Relaxed structures from a DFT study of an O dangling bond (backed by one Ge) near the interface of GeO2 on Ge(001)

They can include metastable forms and reference structures, such as a clean host or a free molecule. Learned potentials proposed many of the starting structures, and made any amorphous part.

A reaction's end (Ge124H6O63), relaxed in r2SCAN:
193
Lattice="11.3532 0 0 0 11.3532 0 0.4811 -0.3806 28.5721" pbc="T T T"
O 5.039 4.824 0.103
H 4.368 9.265 0.053
O 5.791 0.572 0.595
O 3.18 2.836 0.813
O 8.591 8.228 0.779
H 11.152 5.412 1.022
Ge 7.219 1.365 1.312
Ge 2.042 7.448 1.284
Ge 9.772 9.476 1.297
Ge 1.975 1.657 1.399
Ge 4.301 4.032 1.505
Ge 10.193 4.345 1.543
Ge 3.879 9.17 1.48
Ge 7.464 7.113 1.653
Ge 8.615 11.187 2.644
Ge 2.956 5.634 2.736
Ge 0.201 8.401 2.65
Ge 3.055 11.183 2.677
Ge 0.2 2.737 2.754
Ge 5.928 2.79 2.83
Ge 5.747 8.354 2.855
Ge 8.749 5.593 3.024
Ge 4.493 1.253 4.144
Ge 10.083 1.257 4.087
Ge 1.535 9.883 4.138
Ge 1.567 4.195 4.187
Ge 7.199 9.857 4.168
Ge 7.27 4.166 4.318
Ge 4.406 6.906 4.272
Ge 10.228 7.043 4.261
Ge 3.033 2.721 5.53
Ge 8.72 2.685 5.6
Ge 2.97 8.422 5.574
Ge 8.688 8.454 5.567
Ge 0.124 11.25 5.589
Ge 5.821 5.542 5.712
Ge 0.214 5.579 5.68
Ge 5.859 11.253 5.651
Ge 1.581 1.329 6.967
Ge 10.115 4.134 7.03
Ge 7.281 7.023 7.01
Ge 4.412 9.818 7.015
Ge 10.079 9.84 7.045
Ge 7.294 1.304 7.055
Ge 4.406 4.096 7.068
Ge 1.618 7.002 7.071
Ge 2.988 -0.097 8.396
Ge 0.193 2.728 8.441
Ge 8.68 5.576 8.41
Ge 0.156 8.405 8.45
Ge 5.851 8.414 8.442
Ge 8.687 -0.105 8.493
Ge 5.858 2.706 8.465
Ge 3.019 5.56 8.483
Ge 4.403 1.292 9.85
Ge 7.274 4.171 9.841
Ge 1.6 9.83 9.833
Ge 10.136 1.315 9.883
Ge 1.588 4.136 9.896
Ge 4.46 6.983 9.883
Ge 10.083 6.973 9.863
Ge 7.249 9.826 9.897
Ge 8.712 2.783 11.249
Ge 0.208 -0.131 11.277
Ge 5.784 -0.121 11.288
Ge 3.027 2.713 11.306
Ge 5.86 5.545 11.298
Ge 11.501 5.561 11.285
Ge 3.029 8.433 11.263
Ge 8.672 8.389 11.3
Ge 7.211 1.389 12.58
Ge 1.597 7.003 12.641
Ge 1.635 1.252 12.723
Ge 4.433 4.147 12.74
Ge 10.111 4.154 12.748
Ge 7.245 6.966 12.729
Ge 10.14 9.807 12.684
Ge 4.391 9.83 12.776
Ge 8.638 -0.039 13.89
Ge 11.577 2.677 14.091
Ge 2.972 5.594 14.088
Ge 0.241 8.383 14.13
Ge 5.86 2.717 14.153
Ge 8.687 5.597 14.164
Ge 5.791 8.362 14.153
Ge 3.002 -0.118 14.284
Ge 7.33 9.853 15.314
Ge 10.071 1.24 15.384
Ge 1.639 4.106 15.498
Ge 7.271 4.161 15.573
Ge 4.281 7.008 15.62
Ge 10.193 6.955 15.566
Ge 4.53 1.264 15.669
Ge 1.566 9.772 15.736
Ge 9.179 8.933 16.578
Ge 10.896 10.757 16.74
Ge 8.959 2.88 16.796
Ge 3.338 3.031 16.945
Ge 11.368 5.257 16.895
Ge 5.646 5.448 16.887
Ge 6.046 11.121 16.901
O 10.119 4.083 17.337
Ge 2.969 8.396 17.284
O 4.49 4.259 17.541
H 6.934 0.611 17.813
H 0.605 5.641 18.232
O 6.401 6.434 18.167
O 8.42 8.803 18.189
O 8.463 2.151 18.338
O 10.798 0.142 18.369
O 2.521 2.472 18.409
Ge 4.732 9.706 18.385
O 2.111 7.448 18.598
O 3.971 11.058 19.241
O 10.702 7.485 19.371
O 6.722 3.894 19.562
O 5.531 8.729 19.643
Ge 6.365 7.195 19.746
Ge 9.205 8.373 19.686
O 1.106 9.752 19.741
Ge 8.221 3.003 19.837
Ge 0.98 8.011 19.822
Ge 11.053 10.787 19.937
Ge 2.59 2.94 20.099
O 9.601 3.999 20.207
O 3.849 4.119 20.319
O 1.094 3.76 20.439
O 7.969 7.427 20.456
O 9.703 9.824 20.538
Ge 5.502 4.391 20.749
Ge 3.942 0.206 20.901
O 5.622 6.127 20.929
O 11.416 0.741 20.996
O 2.765 1.476 21.029
O 8.018 1.868 21.149
Ge 10.946 3.882 21.309
O 5.548 0.716 21.351
O 1.295 7.562 21.488
O 3.469 10.208 21.892
Ge 6.558 1.906 22.125
O 10.886 5.417 22.108
O 5.951 3.543 22.205
O 10.705 2.771 22.629
O 5.69 8.439 22.579
Ge 11.147 1.084 22.689
Ge 0.445 6.718 22.769
O 9.901 0.024 23.24
Ge 4.384 9.474 23.175
O 3.199 3.044 23.406
O 10.503 7.585 23.618
O 6.979 1.471 23.743
O 7.738 6.49 23.675
Ge 6.129 7.201 23.767
O 1.085 0.907 23.858
O 1.716 6.143 23.87
O 4.717 6.137 23.935
O 3.184 8.554 24.059
O 4.962 10.799 24.171
Ge 2.26 2.117 24.388
H 1.443 4.366 24.375
Ge 3.217 6.866 24.525
Ge 9.249 6.795 24.593
Ge 6.509 0.071 24.659
O 7.871 10.317 24.683
Ge 9.462 -0.276 24.913
O 1.021 3.65 24.907
O 10.018 5.295 25.102
O 6.013 8.237 25.19
O 10.492 9.817 25.528
H 9.43 0.962 25.782
O 2.848 1.49 25.92
Ge 11.174 4.393 26.038
O 8.748 7.686 26.025
O 6.373 0.678 26.296
O 3.081 6.656 26.259
Ge 7.096 8.038 26.532
O 1.727 10.173 26.482
O 10.396 3.018 26.777
O 0.464 7.744 26.856
Ge 11.532 9.465 26.858
Ge 2.66 0.176 27.035
O 0.826 5.15 27.247
O 6.425 6.61 27.274
Ge 1.745 6.666 27.421
O 6.898 9.465 27.524
O 4.175 10.787 27.519
Ge 5.917 10.944 27.572
O 8.163 4.367 27.651
Ge 9.37 3.213 28.22
O 1.771 0.735 28.44
Ge 6.975 5.415 28.433
O 10.818 9.918 28.398
O 8.604 1.646 28.498

A reaction's end (Ge124H6O63), relaxed in r2SCAN:
193
Lattice="11.3532 0 0 0 11.3532 0 0.4811 -0.3806 28.5721" pbc="T T T"
O 5.011 4.826 0.11
H 4.358 9.278 0.062
O 5.792 0.567 0.585
O 3.165 2.823 0.823
O 8.58 8.225 0.789
H 11.15 5.422 1.021
Ge 7.215 1.365 1.313
Ge 2.035 7.434 1.284
Ge 9.764 9.47 1.311
Ge 1.974 1.646 1.444
Ge 4.284 4.024 1.514
Ge 10.186 4.354 1.532
Ge 3.869 9.164 1.488
Ge 7.455 7.108 1.661
Ge 2.947 5.631 2.747
Ge 0.199 8.393 2.655
Ge 3.058 11.174 2.707
Ge 8.607 11.185 2.65
Ge 0.184 2.745 2.759
Ge 5.92 2.785 2.832
Ge 5.739 8.351 2.861
Ge 8.747 5.591 3.027
Ge 10.074 1.258 4.091
Ge 1.527 9.875 4.15
Ge 4.494 1.252 4.16
Ge 1.556 4.194 4.196
Ge 7.192 9.856 4.174
Ge 7.264 4.165 4.319
Ge 4.399 6.903 4.279
Ge 10.222 7.043 4.267
Ge 3.026 2.721 5.535
Ge 8.712 2.685 5.604
Ge 2.965 8.418 5.583
Ge 8.682 8.454 5.572
Ge 0.116 11.251 5.592
Ge 5.817 5.541 5.715
Ge 0.206 5.58 5.688
Ge 5.858 11.252 5.662
Ge 1.574 1.329 6.97
Ge 10.107 4.134 7.034
Ge 7.276 7.023 7.013
Ge 4.405 9.818 7.02
Ge 10.072 9.842 7.048
Ge 7.29 1.305 7.062
Ge 4.4 4.097 7.071
Ge 1.611 7.001 7.078
Ge 2.982 -0.095 8.399
Ge 0.186 2.729 8.443
Ge 8.674 5.578 8.413
Ge 5.845 8.415 8.445
Ge 8.683 -0.104 8.498
Ge 5.852 2.708 8.468
Ge 3.015 5.56 8.487
Ge 0.149 8.407 8.453
Ge 7.268 4.174 9.843
Ge 1.593 9.832 9.835
Ge 4.396 1.294 9.851
Ge 10.131 1.318 9.886
Ge 1.582 4.137 9.897
Ge 4.455 6.985 9.885
Ge 10.077 6.976 9.864
Ge 7.243 9.828 9.899
Ge 8.708 2.787 11.249
Ge 0.202 -0.128 11.279
Ge 5.778 -0.118 11.287
Ge 3.021 2.716 11.307
Ge 5.855 5.548 11.299
Ge 11.497 5.564 11.285
Ge 3.023 8.435 11.263
Ge 8.666 8.391 11.301
Ge 7.205 1.394 12.577
Ge 1.591 7.006 12.64
Ge 1.63 1.254 12.723
Ge 4.427 4.151 12.74
Ge 10.106 4.158 12.747
Ge 7.24 6.969 12.73
Ge 10.134 9.808 12.683
Ge 4.386 9.831 12.774
Ge 8.63 -0.037 13.885
Ge 5.856 2.722 14.149
Ge 11.573 2.682 14.086
Ge 2.969 5.601 14.086
Ge 11.588 8.384 14.129
Ge 8.684 5.601 14.165
Ge 5.787 8.365 14.152
Ge 2.996 -0.119 14.28
Ge 7.323 9.858 15.313
Ge 10.067 1.242 15.372
Ge 1.633 4.115 15.493
Ge 7.266 4.166 15.572
Ge 4.276 7.016 15.622
Ge 10.187 6.96 15.569
Ge 4.528 1.262 15.658
Ge 1.561 9.772 15.733
Ge 9.173 8.941 16.576
Ge 10.893 10.763 16.728
Ge 8.953 2.877 16.785
Ge 3.34 3.034 16.921
Ge 11.362 5.26 16.895
Ge 5.644 5.457 16.888
Ge 6.037 11.124 16.901
O 10.113 4.082 17.322
Ge 2.959 8.396 17.288
O 4.496 4.251 17.532
H 6.924 0.618 17.811
H 0.597 5.627 18.238
O 6.385 6.44 18.179
O 8.411 8.824 18.188
O 8.469 2.151 18.334
O 10.804 0.157 18.353
O 2.521 2.469 18.39
Ge 4.715 9.72 18.39
O 2.108 7.427 18.589
O 3.967 11.085 19.243
O 10.69 7.491 19.343
O 6.749 3.904 19.558
O 5.52 8.746 19.648
Ge 9.207 8.392 19.68
O 1.116 9.739 19.682
Ge 8.255 3.019 19.826
Ge 6.365 7.218 19.751
Ge 0.971 8.001 19.807
Ge 11.082 10.788 19.911
Ge 2.615 2.958 20.064
O 9.642 4.008 20.18
O 3.855 4.161 20.296
O 1.132 3.766 20.47
O 7.969 7.455 20.457
O 9.726 9.841 20.526
Ge 5.516 4.405 20.718
Ge 3.98 0.226 20.905
O 5.644 6.134 20.938
O 11.503 0.731 20.963
O 2.867 1.554 21.066
O 8.05 1.91 21.16
O 5.608 0.699 21.331
Ge 10.966 3.895 21.312
O 1.261 7.587 21.481
O 3.511 10.22 21.884
Ge 6.581 1.913 22.114
O 10.895 5.43 22.096
O 5.893 3.526 22.186
O 10.697 2.747 22.593
O 5.7 8.413 22.582
Ge 11.238 1.091 22.652
Ge 0.437 6.733 22.784
O 10.052 -0.013 23.242
Ge 4.431 9.497 23.174
O 3.408 2.825 23.601
O 10.461 7.568 23.616
O 1.286 0.968 23.693
O 6.993 1.524 23.747
O 7.72 6.428 23.711
Ge 6.129 7.181 23.782
O 1.716 6.252 23.884
H 3.927 3.536 23.996
O 4.686 6.145 23.967
O 3.233 8.629 24.103
O 5.029 10.829 24.14
Ge 3.196 6.94 24.549
Ge 6.566 0.097 24.65
Ge 2.106 2.226 24.591
Ge 9.255 6.733 24.61
O 7.929 10.351 24.63
Ge 9.529 -0.28 24.896
O 1.001 3.543 24.883
O 10.057 5.253 25.103
O 6.041 8.241 25.188
O 10.489 9.782 25.553
H 9.511 0.973 25.746
O 2.812 1.512 26.022
Ge 11.249 4.311 25.978
O 8.752 7.635 26.039
O 6.419 0.675 26.296
O 3.095 6.712 26.283
Ge 7.107 8.016 26.54
O 1.71 10.179 26.48
O 10.388 3.008 26.789
O 0.455 7.724 26.906
Ge 11.531 9.444 26.886
Ge 2.662 0.146 27.083
O 0.87 5.103 27.209
O 6.402 6.608 27.287
Ge 1.742 6.63 27.424
O 6.924 9.458 27.515
O 4.202 10.763 27.473
Ge 5.942 10.934 27.56
O 8.126 4.352 27.652
Ge 9.363 3.224 28.21
Ge 6.956 5.409 28.443
O 10.81 9.916 28.415
O 1.781 0.647 28.509
O 8.609 1.65 28.514

A reaction's end (Ge124H6O63), relaxed in r2SCAN:
193
Lattice="11.3532 0 0 0 11.3532 0 0.4811 -0.3806 28.5721" pbc="T T T"
O 5.014 4.827 0.1
H 4.426 9.204 0.08
O 5.809 0.569 0.594
O 3.18 2.814 0.809
O 8.574 8.216 0.793
H 11.156 5.424 1.012
Ge 7.235 1.373 1.316
Ge 2.033 7.42 1.264
Ge 9.761 9.457 1.31
Ge 1.981 1.65 1.439
Ge 4.292 4.025 1.506
Ge 10.191 4.354 1.519
Ge 3.882 9.134 1.488
Ge 7.454 7.095 1.667
Ge 0.204 8.384 2.646
Ge 8.614 11.181 2.649
Ge 2.948 5.626 2.74
Ge 3.068 11.162 2.688
Ge 0.186 2.746 2.752
Ge 5.927 2.788 2.829
Ge 5.743 8.336 2.877
Ge 8.755 5.583 3.026
Ge 4.497 1.249 4.148
Ge 10.081 1.253 4.087
Ge 1.533 9.869 4.138
Ge 1.561 4.191 4.192
Ge 7.195 9.853 4.174
Ge 7.27 4.162 4.32
Ge 4.398 6.89 4.284
Ge 10.226 7.039 4.263
Ge 3.029 2.717 5.53
Ge 8.717 2.68 5.602
Ge 2.965 8.413 5.58
Ge 8.687 8.451 5.569
Ge 0.124 11.246 5.586
Ge 5.82 5.533 5.718
Ge 0.208 5.576 5.685
Ge 5.858 11.25 5.657
Ge 1.576 1.327 6.967
Ge 10.108 4.132 7.032
Ge 7.277 7.022 7.011
Ge 4.404 9.816 7.016
Ge 10.075 9.84 7.044
Ge 7.29 1.303 7.06
Ge 4.401 4.092 7.071
Ge 1.611 6.999 7.077
Ge 2.981 -0.096 8.397
Ge 0.187 2.727 8.441
Ge 8.674 5.577 8.411
Ge 5.845 8.415 8.442
Ge 8.683 -0.106 8.494
Ge 5.852 2.705 8.468
Ge 3.014 5.559 8.485
Ge 0.149 8.405 8.451
Ge 7.266 4.175 9.841
Ge 1.59 9.833 9.834
Ge 4.393 1.294 9.852
Ge 10.129 1.317 9.884
Ge 1.579 4.138 9.896
Ge 4.453 6.986 9.883
Ge 10.074 6.976 9.864
Ge 7.241 9.828 9.898
Ge 8.704 2.787 11.247
Ge 0.198 -0.127 11.278
Ge 5.775 -0.117 11.286
Ge 3.018 2.718 11.308
Ge 5.852 5.55 11.297
Ge 11.492 5.564 11.283
Ge 3.02 8.437 11.261
Ge 8.663 8.392 11.301
Ge 7.198 1.397 12.576
Ge 1.585 7.01 12.637
Ge 1.623 1.258 12.723
Ge 4.423 4.157 12.741
Ge 10.099 4.159 12.746
Ge 7.234 6.972 12.73
Ge 10.128 9.812 12.686
Ge 4.38 9.836 12.773
Ge 8.62 -0.033 13.888
Ge 11.563 2.684 14.088
Ge 2.962 5.609 14.086
Ge 11.584 8.387 14.129
Ge 5.852 2.728 14.15
Ge 8.676 5.602 14.164
Ge 5.778 8.369 14.15
Ge 2.99 -0.111 14.28
Ge 7.309 9.862 15.315
Ge 10.053 1.249 15.377
Ge 1.625 4.12 15.489
Ge 7.259 4.17 15.577
Ge 4.267 7.027 15.623
Ge 10.18 6.962 15.564
Ge 4.52 1.273 15.66
Ge 1.555 9.779 15.732
Ge 9.161 8.939 16.571
Ge 10.878 10.761 16.721
Ge 8.944 2.884 16.8
Ge 6.03 -0.215 16.903
Ge 3.328 3.045 16.925
Ge 11.357 5.265 16.893
Ge 5.63 5.464 16.885
O 10.117 4.081 17.328
Ge 2.959 8.421 17.293
O 4.473 4.272 17.536
H 6.928 0.636 17.798
H 0.598 5.645 18.229
O 6.374 6.468 18.156
O 8.405 8.819 18.183
O 10.768 0.149 18.345
O 8.447 2.165 18.346
O 2.498 2.484 18.387
Ge 4.708 9.752 18.407
O 2.099 7.459 18.59
O 3.967 -0.24 19.268
O 10.689 7.499 19.347
O 6.71 3.925 19.549
O 5.524 8.768 19.647
Ge 6.348 7.227 19.737
Ge 9.193 8.382 19.678
O 1.091 9.766 19.706
Ge 8.207 3.032 19.839
Ge 0.964 8.024 19.813
Ge 11.036 10.796 19.911
Ge 2.578 2.962 20.067
O 9.591 4.035 20.181
O 3.837 4.135 20.322
O 7.954 7.439 20.446
O 1.094 3.78 20.458
O 9.694 9.833 20.529
Ge 5.493 4.425 20.736
Ge 3.94 0.257 20.935
O 5.589 6.161 20.909
O 11.397 0.761 20.956
O 2.767 1.539 21.058
O 8.003 1.919 21.167
Ge 10.926 3.92 21.296
O 5.549 0.77 21.368
O 1.277 7.598 21.478
O 3.496 10.228 21.894
O 10.883 5.459 22.077
Ge 6.544 1.965 22.153
O 5.957 3.608 22.206
Ge 11.139 1.109 22.648
O 10.658 2.784 22.589
O 5.727 8.451 22.591
Ge 0.459 6.734 22.777
O 9.939 0.022 23.245
Ge 4.42 9.495 23.172
O 10.503 7.577 23.633
O 1.162 0.964 23.719
O 3.65 2.692 23.74
O 7.751 6.467 23.704
O 7.004 1.517 23.761
Ge 6.155 7.211 23.785
O 1.738 6.223 23.862
O 4.731 6.168 23.953
O 3.235 8.605 24.093
O 5.008 10.817 24.165
Ge 2.152 2.303 24.304
Ge 3.223 6.905 24.526
Ge 9.285 6.736 24.606
Ge 6.541 0.104 24.657
O 7.908 10.369 24.733
Ge 9.515 -0.255 24.925
O 1.01 3.5 24.863
O 10.069 5.243 25.09
O 6.074 8.259 25.203
O 10.518 9.806 25.523
H 3.843 1.512 25.724
H 9.533 0.986 25.791
O 2.907 1.339 25.942
Ge 11.268 4.287 25.943
O 8.793 7.636 26.046
O 6.285 0.691 26.299
O 3.098 6.717 26.267
Ge 7.15 8.02 26.541
O 1.72 10.095 26.517
O 10.392 3 26.771
O 11.778 7.678 26.894
Ge 11.502 9.395 26.875
Ge 2.687 0.012 27.15
O 0.89 5.068 27.183
O 6.428 6.626 27.299
Ge 1.743 6.604 27.394
O 6.987 9.466 27.526
O 4.228 10.674 27.541
O 8.131 4.35 27.643
Ge 5.974 10.907 27.582
Ge 9.373 3.225 28.192
Ge 6.964 5.406 28.439
O 10.798 9.893 28.401
O 1.786 0.678 28.477
O 8.615 1.652 28.505

A reaction's end (Ge124H6O63), relaxed in HSE06:
193
Lattice="11.3532 0 0 0 11.3532 0 0.4811 -0.3806 28.5721" pbc="T T T"
O 5.006 4.849 0.148
H 4.332 9.3 0.078
O 5.807 0.552 0.579
O 8.582 8.24 0.823
O 3.16 2.831 0.861
H 11.16 5.432 1.037
Ge 7.207 1.355 1.328
Ge 2.03 7.43 1.299
Ge 9.767 9.478 1.335
Ge 1.97 1.653 1.46
Ge 4.279 4.031 1.535
Ge 10.19 4.365 1.544
Ge 3.858 9.169 1.508
Ge 7.455 7.117 1.669
Ge 0.195 8.392 2.671
Ge 3.047 11.178 2.726
Ge 8.602 11.188 2.67
Ge 0.178 2.749 2.77
Ge 5.913 2.78 2.841
Ge 2.941 5.635 2.764
Ge 5.734 8.353 2.871
Ge 8.742 5.595 3.037
Ge 10.07 1.261 4.102
Ge 4.487 1.253 4.172
Ge 1.55 4.196 4.207
Ge 1.52 9.874 4.162
Ge 7.185 9.857 4.186
Ge 7.26 4.163 4.323
Ge 4.395 6.907 4.289
Ge 10.217 7.044 4.279
Ge 3.021 2.724 5.543
Ge 8.709 2.687 5.61
Ge 2.96 8.421 5.59
Ge 8.677 8.456 5.578
Ge 0.11 11.252 5.601
Ge 5.813 5.541 5.719
Ge 0.2 5.581 5.697
Ge 5.853 11.253 5.672
Ge 1.569 1.331 6.973
Ge 10.101 4.135 7.04
Ge 7.271 7.023 7.015
Ge 4.4 9.819 7.026
Ge 7.287 1.308 7.067
Ge 4.395 4.099 7.074
Ge 1.607 7.003 7.083
Ge 10.065 9.844 7.054
Ge 2.976 -0.093 8.401
Ge 0.182 2.729 8.444
Ge 8.669 5.581 8.415
Ge 5.842 8.415 8.445
Ge 8.678 -0.102 8.502
Ge 5.847 2.71 8.47
Ge 3.01 5.561 8.489
Ge 0.143 8.409 8.454
Ge 7.263 4.177 9.842
Ge 1.587 9.834 9.834
Ge 4.391 1.296 9.851
Ge 10.127 1.319 9.886
Ge 1.577 4.138 9.897
Ge 4.45 6.986 9.883
Ge 10.072 6.978 9.865
Ge 7.238 9.828 9.899
Ge 8.704 2.789 11.245
Ge 0.196 -0.127 11.276
Ge 5.773 -0.118 11.284
Ge 3.016 2.717 11.305
Ge 5.848 5.549 11.296
Ge 11.492 5.565 11.281
Ge 3.019 8.437 11.257
Ge 8.662 8.394 11.3
Ge 7.201 1.395 12.568
Ge 1.589 7.008 12.631
Ge 1.625 1.253 12.717
Ge 4.421 4.153 12.735
Ge 10.102 4.159 12.741
Ge 7.234 6.971 12.723
Ge 10.129 9.811 12.682
Ge 4.38 9.832 12.768
Ge 8.625 -0.032 13.882
Ge 5.851 2.72 14.136
Ge 11.569 2.683 14.078
Ge 2.964 5.605 14.081
Ge 5.78 8.367 14.144
Ge 11.587 8.386 14.117
Ge 8.678 5.602 14.151
Ge 2.989 -0.12 14.27
Ge 7.314 9.863 15.304
Ge 10.061 1.25 15.367
Ge 1.626 4.116 15.484
Ge 10.183 6.965 15.545
Ge 4.52 1.263 15.641
Ge 7.259 4.164 15.553
Ge 4.272 7.021 15.614
Ge 1.556 9.77 15.72
Ge 9.174 8.946 16.552
Ge 10.892 10.767 16.714
Ge 8.944 2.885 16.777
Ge 6.026 -0.224 16.893
Ge 3.336 3.031 16.903
Ge 11.349 5.265 16.876
Ge 5.641 5.453 16.867
O 10.092 4.102 17.294
Ge 2.953 8.397 17.276
O 4.497 4.244 17.491
H 6.914 0.627 17.798
H 0.59 5.642 18.213
O 6.393 6.414 18.16
O 8.43 8.81 18.163
O 10.823 0.135 18.345
O 8.46 2.163 18.323
O 2.541 2.46 18.376
Ge 4.707 9.72 18.381
O 2.101 7.423 18.564
O 10.69 7.481 19.332
O 3.977 11.067 19.262
O 6.757 3.905 19.564
O 5.527 8.723 19.6
Ge 6.37 7.204 19.72
Ge 9.21 8.382 19.656
O 1.112 9.709 19.669
Ge 8.255 3.017 19.82
Ge 0.969 7.978 19.789
Ge 11.094 10.768 19.9
Ge 2.624 2.951 20.044
O 9.649 3.986 20.181
O 3.864 4.149 20.269
O 1.131 3.735 20.444
O 7.968 7.45 20.422
O 9.732 9.828 20.494
Ge 5.515 4.406 20.705
Ge 3.992 0.223 20.915
O 5.641 6.131 20.903
O 11.546 0.679 20.97
O 2.898 1.563 21.055
O 8.039 1.915 21.15
O 5.61 0.705 21.345
Ge 10.979 3.872 21.298
O 1.242 7.561 21.46
O 3.531 10.231 21.907
Ge 6.581 1.923 22.111
O 10.929 5.389 22.106
O 5.889 3.528 22.167
Ge 11.283 1.069 22.646
O 10.717 2.709 22.559
O 5.691 8.4 22.591
Ge 0.437 6.718 22.775
Ge 4.444 9.497 23.19
O 10.126 -0.046 23.26
O 3.414 2.879 23.645
O 10.454 7.532 23.605
O 1.33 0.996 23.683
O 6.983 1.544 23.745
O 7.71 6.415 23.709
Ge 6.124 7.168 23.779
O 1.723 6.273 23.871
H 3.929 3.585 24.046
O 4.679 6.145 23.976
O 3.255 8.628 24.122
O 5.064 10.817 24.145
Ge 2.116 2.249 24.608
Ge 9.243 6.714 24.602
Ge 3.195 6.942 24.555
O 7.948 10.388 24.615
Ge 6.582 0.117 24.651
Ge 9.554 -0.279 24.897
O 0.981 3.532 24.909
O 10.045 5.248 25.121
O 6.048 8.222 25.18
O 10.463 9.785 25.615
H 9.543 0.994 25.719
O 2.809 1.531 26.037
Ge 11.235 4.31 25.994
O 8.735 7.62 26.02
O 6.428 0.67 26.3
O 3.078 6.702 26.282
Ge 7.103 8.007 26.534
O 1.69 10.227 26.483
O 10.375 3.019 26.813
Ge 11.539 9.463 26.918
O 0.487 7.755 26.952
Ge 2.666 0.166 27.092
O 0.849 5.121 27.211
O 6.412 6.606 27.295
Ge 1.744 6.627 27.436
O 6.901 9.449 27.494
O 4.204 10.78 27.467
Ge 5.942 10.932 27.558
O 8.108 4.335 27.694
Ge 9.358 3.223 28.233
O 1.8 0.659 28.523
Ge 6.95 5.414 28.455
O 10.84 9.92 28.456
O 8.626 1.653 28.561
